Relaxed structures from a DFT study of the fcc Cu(111) / 2 atomic planes of hcp Ru(0001) / fcc Cu(111) junction

They can include metastable forms and reference structures, such as a clean host or a free molecule. Learned potentials proposed many of the starting structures, and made any amorphous part.

The stack (Cu130Ru24), relaxed in r2SCAN under constraints:
154
Lattice="9.2 0 0 -4.6 7.9674 0 0 0 37" pbc="T T F"
Cu 5.308 0.204 6.5
Cu 2.831 0.817 6.5
Cu 0.354 1.43 6.5
Cu 7.077 2.043 6.5
Cu 4.6 2.656 6.5
Cu 2.123 3.269 6.5
Cu -0.354 3.882 6.5
Cu 6.369 4.494 6.5
Cu 3.892 5.107 6.5
Cu 1.415 5.72 6.5
Cu -1.062 6.333 6.5
Cu -3.538 6.946 6.5
Cu 3.185 7.559 6.5
Cu 1.415 0.409 8.551
Cu 8.138 1.021 8.551
Cu 5.662 1.634 8.551
Cu 3.185 2.247 8.551
Cu 0.708 2.86 8.551
Cu -1.769 3.473 8.551
Cu 4.954 4.086 8.551
Cu 2.477 4.699 8.551
Cu 0 5.312 8.551
Cu -2.477 5.925 8.551
Cu 4.246 6.537 8.551
Cu 1.769 7.15 8.551
Cu -0.708 7.763 8.551
Cu 9.188 0.011 10.598
Cu 6.712 0.597 10.604
Cu 4.233 1.208 10.6
Cu 1.758 1.844 10.6
Cu -0.719 2.451 10.595
Cu 6.003 3.04 10.586
Cu 3.542 3.665 10.6
Cu 1.075 4.288 10.59
Cu -1.418 4.896 10.576
Cu 5.307 5.511 10.587
Cu 2.845 6.123 10.601
Cu 0.357 6.729 10.592
Cu -2.137 7.359 10.583
Cu 7.067 2.019 12.648
Cu -0.322 3.909 12.61
Cu 6.368 4.447 12.594
Cu 1.448 5.729 12.646
Cu -1.092 6.346 12.596
Cu -3.573 6.954 12.624
Cu 5.275 0.182 12.664
Cu 2.782 0.829 12.65
Cu 0.338 1.465 12.666
Cu 4.586 2.609 12.659
Cu 2.141 3.277 12.665
Cu 3.916 5.074 12.657
Cu 3.181 7.558 12.672
Cu -1.633 3.473 14.624
Cu -0.015 5.46 14.628
Cu -2.556 5.839 14.58
Cu 1.306 0.373 14.719
Cu 8.17 1.021 14.726
Cu 5.688 1.588 14.725
Cu 0.769 2.97 14.734
Cu 5.033 3.937 14.711
Cu 2.506 4.716 14.742
Cu 4.209 6.436 14.708
Cu 1.735 7.203 14.727
Cu -0.881 7.786 14.694
Cu 3.156 2.229 14.78
Ru 2.355 0.816 16.999
Ru 6.907 0.805 16.956
Ru -0.029 2.103 16.983
Ru 4.614 2.165 17
Ru 2.29 3.458 17.01
Ru 6.861 3.475 17.004
Ru -0.011 4.743 17.006
Ru 4.586 4.868 17.001
Ru 2.313 6.128 16.973
Ru -2.261 6.156 17.015
Ru 0.077 7.435 16.983
Ru 4.618 7.484 16.968
Ru 5.371 0.801 19.032
Ru 0.802 0.854 19.036
Ru 7.619 2.145 19.024
Ru 0.762 3.438 19.047
Ru 5.32 3.497 19.049
Ru -1.551 4.79 19.006
Ru 0.806 6.06 19.021
Ru 5.403 6.191 19.023
Ru -1.471 7.476 19.026
Ru 3.091 7.458 19.012
Ru 3.082 2.156 19.072
Ru 3.081 4.787 19.05
Cu 6.806 0.615 21.25
Cu 4.253 1.236 21.303
Cu 1.811 1.804 21.299
Cu -0.522 2.458 21.307
Cu 6.224 2.993 21.335
Cu 3.613 3.613 21.29
Cu 1.164 4.385 21.334
Cu 2.85 6.127 21.278
Cu 0.313 6.857 21.338
Cu 4.613 7.847 21.272
Cu 5.368 5.329 21.365
Cu -2.203 7.275 21.391
Cu -1.284 4.91 21.46
Cu 5.377 0.225 23.37
Cu 2.891 0.793 23.373
Cu 0.428 1.364 23.359
Cu 7.182 2.007 23.376
Cu 4.677 2.646 23.356
Cu 2.184 3.234 23.354
Cu -0.258 3.84 23.414
Cu 6.44 4.45 23.424
Cu 3.911 5.072 23.366
Cu 1.452 5.73 23.378
Cu -1.009 6.337 23.435
Cu -3.521 6.883 23.405
Cu 3.227 7.53 23.356
Cu 1.48 0.374 25.428
Cu 8.205 0.987 25.425
Cu 5.728 1.624 25.424
Cu 3.248 2.226 25.42
Cu 0.776 2.816 25.43
Cu -1.703 3.442 25.441
Cu 5 4.067 25.43
Cu 2.519 4.671 25.423
Cu 0.057 5.285 25.442
Cu -2.423 5.899 25.448
Cu 4.286 6.507 25.432
Cu 1.822 7.134 25.426
Cu -0.64 7.754 25.439
Cu 6.777 0.581 27.474
Cu 4.3 1.194 27.474
Cu 1.823 1.807 27.474
Cu -0.654 2.42 27.474
Cu 6.069 3.032 27.474
Cu 3.593 3.645 27.474
Cu 1.116 4.258 27.474
Cu -1.361 4.871 27.474
Cu 5.362 5.484 27.474
Cu 2.885 6.097 27.474
Cu 0.408 6.71 27.474
Cu -2.069 7.323 27.474
Cu -4.546 7.936 27.474
Cu 5.362 0.172 29.525
Cu 2.885 0.785 29.525
Cu 0.408 1.398 29.525
Cu 7.131 2.011 29.525
Cu 4.654 2.624 29.525
Cu 2.177 3.237 29.525
Cu -0.3 3.85 29.525
Cu 6.423 4.463 29.525
Cu 3.946 5.075 29.525
Cu 1.469 5.688 29.525
Cu -1.007 6.301 29.525
Cu -3.484 6.914 29.525
Cu 3.239 7.527 29.525

The stack (Cu130Ru24), relaxed in r2SCAN under constraints:
154
Lattice="9.2 0 0 -4.6 7.9674 0 0 0 37" pbc="T T F"
Cu 5.308 0.204 6.5
Cu 2.831 0.817 6.5
Cu 0.354 1.43 6.5
Cu 7.077 2.043 6.5
Cu 4.6 2.656 6.5
Cu 2.123 3.269 6.5
Cu -0.354 3.882 6.5
Cu 6.369 4.494 6.5
Cu 3.892 5.107 6.5
Cu 1.415 5.72 6.5
Cu -1.062 6.333 6.5
Cu -3.538 6.946 6.5
Cu 3.185 7.559 6.5
Cu 1.415 0.409 8.551
Cu 8.138 1.021 8.551
Cu 5.662 1.634 8.551
Cu 3.185 2.247 8.551
Cu 0.708 2.86 8.551
Cu -1.769 3.473 8.551
Cu 4.954 4.086 8.551
Cu 2.477 4.699 8.551
Cu 0 5.312 8.551
Cu -2.477 5.925 8.551
Cu 4.246 6.537 8.551
Cu 1.769 7.15 8.551
Cu -0.708 7.763 8.551
Cu 6.73 0.612 10.597
Cu 4.245 1.22 10.58
Cu 1.764 1.827 10.58
Cu -0.697 2.445 10.6
Cu 6.028 3.054 10.591
Cu 3.529 3.674 10.58
Cu 1.049 4.3 10.592
Cu -1.42 4.895 10.606
Cu 5.296 5.495 10.6
Cu 2.814 6.131 10.597
Cu 0.34 6.747 10.6
Cu -2.14 7.332 10.591
Cu 4.594 7.947 10.598
Cu 5.332 0.237 12.637
Cu 2.833 0.783 12.597
Cu 0.364 1.377 12.639
Cu 4.606 2.672 12.596
Cu 2.089 3.264 12.599
Cu 3.834 5.112 12.637
Cu 7.113 2.045 12.66
Cu -0.354 3.876 12.667
Cu 6.357 4.482 12.664
Cu 1.38 5.75 12.663
Cu -1.075 6.33 12.665
Cu -3.564 6.898 12.662
Cu 3.177 7.554 12.67
Cu 3.171 2.229 14.553
Cu 1.52 0.287 14.692
Cu 5.686 1.785 14.683
Cu 0.687 2.702 14.673
Cu -1.786 3.501 14.729
Cu 4.812 4.158 14.667
Cu 2.314 4.64 14.69
Cu -0.032 5.285 14.732
Cu -2.463 5.903 14.73
Cu -0.583 7.813 14.668
Cu 8.172 0.976 14.76
Cu 4.174 6.51 14.764
Cu 1.775 7.206 14.76
Ru 5.446 0.871 17.002
Ru 0.848 0.996 17.003
Ru 3.186 2.266 17.022
Ru 7.769 2.276 16.982
Ru 0.889 3.64 16.98
Ru 5.53 3.56 16.981
Ru -1.417 4.914 16.953
Ru 3.25 4.919 17.001
Ru 0.869 6.222 16.987
Ru 5.502 6.251 16.988
Ru -1.468 7.552 16.989
Ru 3.178 7.573 17.014
Ru 3.91 0.906 19.013
Ru 6.269 2.194 19.033
Ru 1.653 2.316 19.017
Ru -0.631 3.607 19.018
Ru 3.995 3.577 19.016
Ru 6.25 4.892 19.023
Ru 1.693 4.963 19.036
Ru -0.687 6.251 19.023
Ru -3.021 7.593 19.04
Ru 8.54 0.939 19.059
Ru 3.955 6.257 19.063
Ru 1.645 7.556 19.059
Cu -1.463 4.883 21.243
Cu 6.69 0.665 21.311
Cu -0.802 2.381 21.291
Cu 5.874 3.181 21.311
Cu 0.921 4.138 21.299
Cu 5.215 5.535 21.298
Cu 2.717 6.096 21.299
Cu 0.379 6.736 21.301
Cu -2.017 7.31 21.322
Cu 4.572 7.878 21.303
Cu 4.265 1.293 21.433
Cu 1.727 1.667 21.41
Cu 3.336 3.664 21.407
Cu 5.269 0.162 23.394
Cu 2.797 0.772 23.429
Cu 0.254 1.387 23.384
Cu 6.979 2.038 23.365
Cu 4.53 2.673 23.429
Cu 2.021 3.212 23.42
Cu -0.448 3.837 23.362
Cu 6.31 4.507 23.366
Cu 3.831 5.105 23.38
Cu 1.356 5.653 23.359
Cu -1.088 6.286 23.371
Cu -3.573 6.936 23.362
Cu 3.118 7.528 23.352
Cu 1.342 0.389 25.434
Cu 8.052 0.995 25.424
Cu 5.588 1.605 25.436
Cu 3.115 2.222 25.45
Cu 0.621 2.83 25.437
Cu -1.848 3.45 25.424
Cu 4.892 4.077 25.439
Cu 2.416 4.669 25.431
Cu -0.062 5.273 25.425
Cu -2.537 5.908 25.425
Cu 4.185 6.523 25.422
Cu 1.708 7.108 25.426
Cu -0.765 7.724 25.441
Cu 6.648 0.58 27.474
Cu 4.172 1.193 27.474
Cu 1.695 1.806 27.474
Cu -0.782 2.419 27.474
Cu 5.941 3.032 27.474
Cu 3.464 3.645 27.474
Cu 0.987 4.258 27.474
Cu -1.49 4.87 27.474
Cu 5.233 5.483 27.474
Cu 2.756 6.096 27.474
Cu 0.279 6.709 27.474
Cu -2.198 7.322 27.474
Cu 4.525 7.935 27.474
Cu 5.233 0.172 29.525
Cu 2.756 0.785 29.525
Cu 0.279 1.397 29.525
Cu 7.002 2.01 29.525
Cu 4.525 2.623 29.525
Cu 2.048 3.236 29.525
Cu -0.428 3.849 29.525
Cu 6.295 4.462 29.525
Cu 3.818 5.075 29.525
Cu 1.341 5.688 29.525
Cu -1.136 6.3 29.525
Cu -3.613 6.913 29.525
Cu 3.11 7.526 29.525

The stack (Cu130Ru24), relaxed in r2SCAN under constraints:
154
Lattice="9.2 0 0 -4.6 7.9674 0 0 0 37" pbc="T T F"
Cu 5.308 0.204 6.5
Cu 2.831 0.817 6.5
Cu 0.354 1.43 6.5
Cu 7.077 2.043 6.5
Cu 4.6 2.656 6.5
Cu 2.123 3.269 6.5
Cu -0.354 3.882 6.5
Cu 6.369 4.494 6.5
Cu 3.892 5.107 6.5
Cu 1.415 5.72 6.5
Cu -1.062 6.333 6.5
Cu -3.538 6.946 6.5
Cu 3.185 7.559 6.5
Cu 1.415 0.409 8.551
Cu 8.138 1.021 8.551
Cu 5.662 1.634 8.551
Cu 3.185 2.247 8.551
Cu 0.708 2.86 8.551
Cu -1.769 3.473 8.551
Cu 4.954 4.086 8.551
Cu 2.477 4.699 8.551
Cu 0 5.312 8.551
Cu -2.477 5.925 8.551
Cu 4.246 6.537 8.551
Cu 1.769 7.15 8.551
Cu -0.708 7.763 8.551
Cu 6.716 0.605 10.583
Cu 4.231 1.236 10.589
Cu 1.762 1.835 10.608
Cu -0.72 2.428 10.601
Cu 6 3.06 10.597
Cu 3.525 3.684 10.601
Cu 1.047 4.273 10.592
Cu -1.422 4.88 10.591
Cu 5.317 5.513 10.597
Cu 2.834 6.125 10.581
Cu 0.348 6.732 10.577
Cu -2.116 7.35 10.599
Cu -4.587 7.958 10.595
Cu 5.267 0.206 12.595
Cu 7.023 2.034 12.645
Cu 3.921 5.139 12.639
Cu 1.426 5.705 12.594
Cu -1.055 6.275 12.622
Cu 3.197 7.575 12.609
Cu 2.822 0.816 12.663
Cu 0.346 1.416 12.674
Cu 4.561 2.681 12.659
Cu 2.111 3.28 12.669
Cu -0.374 3.829 12.651
Cu 6.361 4.475 12.662
Cu -3.503 6.94 12.665
Cu 1.744 7.183 14.565
Cu 1.403 0.405 14.739
Cu 8.022 1.094 14.694
Cu 5.485 1.594 14.697
Cu 3.135 2.22 14.735
Cu 0.745 2.832 14.738
Cu -1.815 3.432 14.743
Cu 2.596 4.788 14.676
Cu 0.123 5.193 14.656
Cu -2.435 5.84 14.738
Cu 4.268 6.675 14.707
Cu -0.745 7.6 14.653
Cu 4.947 4.121 14.76
Ru 4.077 0.425 17.002
Ru 8.714 0.387 17.002
Ru 1.777 1.734 16.986
Ru 6.443 1.728 17.008
Ru 4.109 3.028 17
Ru -0.507 3.083 16.984
Ru 1.765 4.355 16.996
Ru 6.393 4.389 16.985
Ru 4.081 5.65 16.998
Ru -0.55 5.758 16.984
Ru -2.839 7.046 16.976
Ru 1.794 7.021 17.03
Ru 2.504 0.392 19.02
Ru 7.158 0.386 19.049
Ru 0.228 1.748 19.022
Ru 4.877 1.69 19.044
Ru 2.568 3.055 19.006
Ru 0.264 4.442 19.026
Ru -2.061 5.712 19.036
Ru 2.579 5.711 19.04
Ru 4.829 7.012 19.044
Ru 0.25 7.054 19.035
Ru 7.176 3.055 19.05
Ru 4.89 4.334 19.052
Cu 5.668 0.042 21.304
Cu 7.414 1.789 21.307
Cu -0.081 3.519 21.324
Cu 6.664 4.314 21.267
Cu 4.093 4.98 21.338
Cu 1.601 5.453 21.347
Cu -0.734 6.093 21.271
Cu -3.143 6.727 21.28
Cu 3.49 7.332 21.302
Cu 3.304 0.66 21.364
Cu 0.794 1.103 21.368
Cu 4.915 2.607 21.368
Cu 2.403 3.05 21.471
Cu -1.092 4.692 23.346
Cu 7.057 0.399 23.384
Cu 4.61 1.054 23.405
Cu 2.113 1.601 23.44
Cu -0.364 2.196 23.391
Cu 6.377 2.867 23.373
Cu 3.86 3.495 23.433
Cu 1.345 4.079 23.43
Cu 5.624 5.299 23.351
Cu 3.107 5.923 23.394
Cu 0.653 6.56 23.374
Cu -1.792 7.145 23.36
Cu -4.278 7.709 23.383
Cu 1.738 0.178 25.442
Cu 8.47 0.796 25.439
Cu 6.004 1.429 25.441
Cu -1.427 3.262 25.428
Cu 5.295 3.873 25.437
Cu 0.315 5.113 25.438
Cu -2.152 5.709 25.418
Cu 4.566 6.308 25.432
Cu 2.085 6.943 25.439
Cu -0.387 7.562 25.433
Cu 3.519 2.038 25.455
Cu 1.035 2.641 25.452
Cu 2.794 4.489 25.452
Cu 3.164 0.61 27.481
Cu 0.687 1.223 27.481
Cu 7.41 1.836 27.481
Cu 4.933 2.448 27.481
Cu 2.456 3.061 27.481
Cu -0.021 3.674 27.481
Cu 6.702 4.287 27.481
Cu 4.225 4.9 27.481
Cu 1.748 5.513 27.481
Cu -0.729 6.126 27.481
Cu -3.206 6.739 27.481
Cu 3.517 7.351 27.481
Cu 1.04 7.964 27.481
Cu 7.056 0.405 29.532
Cu 4.579 1.018 29.532
Cu 2.102 1.631 29.532
Cu -0.375 2.244 29.532
Cu 6.348 2.857 29.532
Cu 3.871 3.47 29.532
Cu 1.394 4.083 29.532
Cu -1.083 4.696 29.532
Cu 5.64 5.309 29.532
Cu 3.164 5.921 29.532
Cu 0.687 6.534 29.532
Cu -1.79 7.147 29.532
Cu -4.267 7.76 29.532

The stack (Cu129Ru24), relaxed in r2SCAN under constraints:
153
Lattice="9.2 0 0 -4.6 7.9674 0 0 0 37" pbc="T T F"
Cu 5.308 0.204 6.5
Cu 2.831 0.817 6.5
Cu 0.354 1.43 6.5
Cu 7.077 2.043 6.5
Cu 4.6 2.656 6.5
Cu 2.123 3.269 6.5
Cu -0.354 3.882 6.5
Cu 6.369 4.494 6.5
Cu 3.892 5.107 6.5
Cu 1.415 5.72 6.5
Cu -1.062 6.333 6.5
Cu -3.538 6.946 6.5
Cu 3.185 7.559 6.5
Cu 1.415 0.409 8.551
Cu 8.138 1.021 8.551
Cu 5.662 1.634 8.551
Cu 3.185 2.247 8.551
Cu 0.708 2.86 8.551
Cu -1.769 3.473 8.551
Cu 4.954 4.086 8.551
Cu 2.477 4.699 8.551
Cu 0 5.312 8.551
Cu -2.477 5.925 8.551
Cu 4.246 6.537 8.551
Cu 1.769 7.15 8.551
Cu -0.708 7.763 8.551
Cu 0.011 0 10.618
Cu 6.705 0.619 10.59
Cu 4.198 1.242 10.575
Cu 1.751 1.848 10.617
Cu -0.717 2.433 10.619
Cu 5.989 3.046 10.603
Cu 3.531 3.697 10.603
Cu 1.073 4.298 10.591
Cu -1.417 4.852 10.576
Cu 5.323 5.498 10.603
Cu 2.864 6.151 10.579
Cu 0.351 6.74 10.552
Cu -2.131 7.332 10.585
Cu 5.176 0.235 12.566
Cu 2.739 0.719 12.645
Cu 1.493 5.82 12.573
Cu -1.025 6.213 12.557
Cu 0.346 1.426 12.7
Cu 7.026 2.067 12.674
Cu 4.516 2.656 12.672
Cu 2.155 3.294 12.674
Cu -0.24 3.86 12.653
Cu 6.398 4.426 12.671
Cu 3.922 5.16 12.674
Cu -3.543 6.883 12.671
Cu 3.14 7.672 12.654
Cu 1.147 0.157 14.763
Cu 8.051 1.337 14.766
Cu 3.486 1.492 14.762
Cu 1.024 2.736 14.767
Cu 5.758 2.73 14.758
Cu 3.38 4.023 14.758
Cu -1.306 4.079 14.769
Cu 0.973 5.303 14.786
Cu 5.68 5.435 14.756
Cu 3.44 6.612 14.765
Cu -1.201 6.868 14.784
Cu 1.247 7.964 14.784
Ru 2.647 0.086 16.932
Ru 7.255 0.069 16.941
Ru 4.938 1.39 16.912
Ru 2.628 2.74 16.934
Ru 7.235 2.717 16.939
Ru 0.329 4.06 16.947
Ru 4.937 4.056 16.919
Ru -1.95 5.393 16.918
Ru 2.633 5.398 16.922
Ru 0.342 6.719 16.912
Ru 4.96 6.719 16.934
Ru 0.345 1.404 16.957
Ru 3.393 4.085 18.946
Ru 5.735 5.356 18.947
Ru 1.122 0.072 18.998
Ru 5.699 0.093 18.975
Ru 3.364 1.407 18.977
Ru 8.013 1.405 19.007
Ru 1.094 2.745 19.006
Ru 5.673 2.713 18.956
Ru -1.187 4.022 18.988
Ru 1.128 5.415 18.98
Ru -1.176 6.691 18.974
Ru 3.446 6.751 18.977
Cu 6.822 0.721 21.248
Cu 4.464 1.322 21.243
Cu -0.599 2.59 21.247
Cu 0.421 6.821 21.189
Cu -2.086 7.503 21.235
Cu -0.026 0.101 21.266
Cu 1.913 1.876 21.265
Cu 6.195 3.292 21.323
Cu 1.158 4.282 21.261
Cu -1.365 5.128 21.257
Cu 2.805 6.103 21.3
Cu 3.706 3.683 21.373
Cu 5.28 5.69 21.362
Cu 1.472 0.49 23.32
Cu 8.209 1.149 23.327
Cu 5.763 1.764 23.324
Cu 0.812 2.934 23.329
Cu -1.641 3.61 23.342
Cu 0.111 5.414 23.293
Cu -2.398 6.044 23.335
Cu 1.833 7.267 23.304
Cu -0.625 7.855 23.283
Cu 3.281 2.3 23.353
Cu 5.055 4.201 23.386
Cu 2.563 4.765 23.358
Cu 4.277 6.657 23.365
Cu 5.387 0.31 25.366
Cu 2.912 0.897 25.377
Cu 0.439 1.526 25.381
Cu 7.165 2.156 25.382
Cu 4.687 2.752 25.391
Cu 2.215 3.356 25.39
Cu -0.247 3.987 25.379
Cu 6.47 4.6 25.393
Cu 3.976 5.21 25.399
Cu 1.506 5.828 25.373
Cu -0.964 6.431 25.366
Cu -3.459 7.042 25.385
Cu 3.255 7.674 25.386
Cu 0.092 0.107 27.425
Cu 6.815 0.72 27.425
Cu 4.338 1.333 27.425
Cu 1.861 1.946 27.425
Cu -0.616 2.558 27.425
Cu 6.107 3.171 27.425
Cu 3.631 3.784 27.425
Cu 1.154 4.397 27.425
Cu -1.323 5.01 27.425
Cu 5.4 5.623 27.425
Cu 2.923 6.236 27.425
Cu 0.446 6.849 27.425
Cu -2.031 7.462 27.425
Cu 1.507 0.516 29.476
Cu 8.231 1.128 29.476
Cu 5.754 1.741 29.476
Cu 3.277 2.354 29.476
Cu 0.8 2.967 29.476
Cu -1.677 3.58 29.476
Cu 5.046 4.193 29.476
Cu 2.569 4.806 29.476
Cu 0.092 5.419 29.476
Cu -2.385 6.031 29.476
Cu 4.338 6.644 29.476
Cu 1.861 7.257 29.476
Cu -0.616 7.87 29.476

The stack (Cu128Ru24), relaxed in r2SCAN under constraints:
152
Lattice="9.2 0 0 -4.6 7.9674 0 0 0 37" pbc="T T F"
Cu 5.308 0.204 6.5
Cu 2.831 0.817 6.5
Cu 0.354 1.43 6.5
Cu 7.077 2.043 6.5
Cu 4.6 2.656 6.5
Cu 2.123 3.269 6.5
Cu -0.354 3.882 6.5
Cu 6.369 4.494 6.5
Cu 3.892 5.107 6.5
Cu 1.415 5.72 6.5
Cu -1.062 6.333 6.5
Cu -3.538 6.946 6.5
Cu 3.185 7.559 6.5
Cu 1.415 0.409 8.551
Cu 8.138 1.021 8.551
Cu 5.662 1.634 8.551
Cu 3.185 2.247 8.551
Cu 0.708 2.86 8.551
Cu -1.769 3.473 8.551
Cu 4.954 4.086 8.551
Cu 2.477 4.699 8.551
Cu 0 5.312 8.551
Cu -2.477 5.925 8.551
Cu 4.246 6.537 8.551
Cu 1.769 7.15 8.551
Cu -0.708 7.763 8.551
Cu 6.726 0.596 10.599
Cu 4.274 1.249 10.586
Cu 1.779 1.829 10.557
Cu -0.707 2.415 10.583
Cu 6.034 3.062 10.613
Cu 3.538 3.692 10.576
Cu 1.015 4.301 10.564
Cu -1.433 4.904 10.613
Cu 5.301 5.507 10.62
Cu 2.796 6.12 10.598
Cu 0.331 6.761 10.601
Cu -2.121 7.36 10.607
Cu 4.595 7.924 10.592
Cu 2.051 3.312 12.527
Cu 2.933 0.898 12.612
Cu 0.443 1.332 12.587
Cu 4.58 2.772 12.647
Cu -0.432 3.76 12.63
Cu 1.296 5.707 12.649
Cu 5.323 0.242 12.68
Cu 7.091 1.972 12.669
Cu 6.338 4.493 12.697
Cu 3.815 5.17 12.657
Cu -1.065 6.317 12.678
Cu -3.46 6.935 12.683
Cu 3.181 7.525 12.673
Cu 2.164 0.416 14.777
Cu 6.867 0.514 14.758
Cu 4.566 1.675 14.76
Cu -0.076 1.933 14.785
Cu 2.372 3.064 14.814
Cu 6.928 3.197 14.758
Cu 4.666 4.381 14.752
Cu 0.109 4.565 14.775
Cu -2.317 5.808 14.759
Cu 2.405 5.792 14.761
Cu 0.018 7.095 14.766
Cu 4.533 7.142 14.762
Ru 0.748 0.481 16.932
Ru 5.365 0.475 16.945
Ru 3.066 1.787 16.935
Ru 7.657 1.811 16.935
Ru 0.769 3.143 16.929
Ru 5.368 3.122 16.913
Ru -1.522 4.472 16.928
Ru 3.07 4.465 16.916
Ru 0.774 5.805 16.946
Ru 5.363 5.793 16.916
Ru -1.533 7.121 16.942
Ru 3.055 7.127 16.933
Ru 2.288 0.478 18.994
Ru 6.892 0.488 18.997
Ru 0.006 1.806 18.981
Ru 4.596 1.824 18.986
Ru 2.307 3.133 18.976
Ru 6.897 3.151 18.974
Ru 0.009 4.458 18.991
Ru 4.594 4.463 18.966
Ru -2.31 5.788 18.983
Ru 2.296 5.783 18.988
Ru -0.006 7.126 19.007
Ru 4.582 7.106 18.978
Cu 0.703 0.342 21.139
Cu 7.71 1.874 21.093
Cu 5.301 5.773 21.149
Cu 2.904 7.122 21.143
Cu 5.319 0.609 21.153
Cu 3.089 1.787 21.155
Cu 0.869 3.022 21.151
Cu 5.413 3.251 21.152
Cu 3.041 4.443 21.158
Cu -1.43 4.491 21.154
Cu 0.742 5.812 21.16
Cu -1.564 7.099 21.161
Cu 3.33 0.455 23.241
Cu 2.571 2.961 23.23
Cu 4.383 4.729 23.229
Cu 1.936 5.353 23.241
Cu -0.62 5.961 23.231
Cu -3.023 6.651 23.238
Cu 0.84 1.209 23.314
Cu 5.04 2.195 23.259
Cu 0.001 3.577 23.278
Cu 6.741 4.089 23.27
Cu 3.791 7.222 23.311
Cu 1.258 7.701 23.282
Cu 7.512 1.635 23.395
Cu 4.739 0.837 25.318
Cu 2.277 1.49 25.318
Cu 6.464 2.707 25.344
Cu 4.015 3.317 25.298
Cu 1.527 3.923 25.303
Cu -0.975 4.55 25.324
Cu 5.77 5.18 25.307
Cu 3.311 5.758 25.31
Cu 0.823 6.345 25.316
Cu -1.637 6.999 25.313
Cu -4.093 7.632 25.336
Cu 7.207 0.218 25.357
Cu -0.236 2.108 25.354
Cu 1.896 0.051 27.365
Cu 8.619 0.664 27.365
Cu 6.142 1.277 27.365
Cu 3.665 1.89 27.365
Cu 1.188 2.503 27.365
Cu -1.288 3.116 27.365
Cu 5.435 3.728 27.365
Cu 2.958 4.341 27.365
Cu 0.481 4.954 27.365
Cu -1.996 5.567 27.365
Cu 4.727 6.18 27.365
Cu 2.25 6.793 27.365
Cu -0.227 7.406 27.365
Cu 3.312 0.46 29.416
Cu 0.835 1.073 29.416
Cu 7.558 1.685 29.416
Cu 5.081 2.298 29.416
Cu 2.604 2.911 29.416
Cu 0.127 3.524 29.416
Cu -2.35 4.137 29.416
Cu 4.373 4.75 29.416
Cu 1.896 5.363 29.416
Cu -0.581 5.976 29.416
Cu -3.058 6.588 29.416
Cu 3.665 7.201 29.416
Cu 1.188 7.814 29.416
